Relaxed structures from a DFT study of a free-standing 0.49 nm diameter [100] nanowire of TaP (I41md); 4 atoms per repeat

They can include metastable forms, forms that only their symmetry keeps from distorting, and reference structures, such as a clean host or a free molecule. Many lattices were held, and may come from another functional.

A wire (2 P and 2 Ta atoms), relaxed in PBEsol:
4
Lattice="3.3248 0 0 0 14.4 0 0 -7.2 12.4708" pbc="T F F"
Ta 1.662 3.6 5.019
P 1.662 1.734 6.466
P 1.662 5.466 6.466
Ta 0 3.6 6.99

A wire (2 P and 2 Ta atoms), relaxed in r2SCAN:
4
Lattice="3.3248 0 0 0 14.4 0 0 -7.2 12.4708" pbc="T F F"
Ta 1.662 3.6 5.02
P 1.662 1.733 6.46
P 1.662 5.467 6.46
Ta 0 3.6 7.002
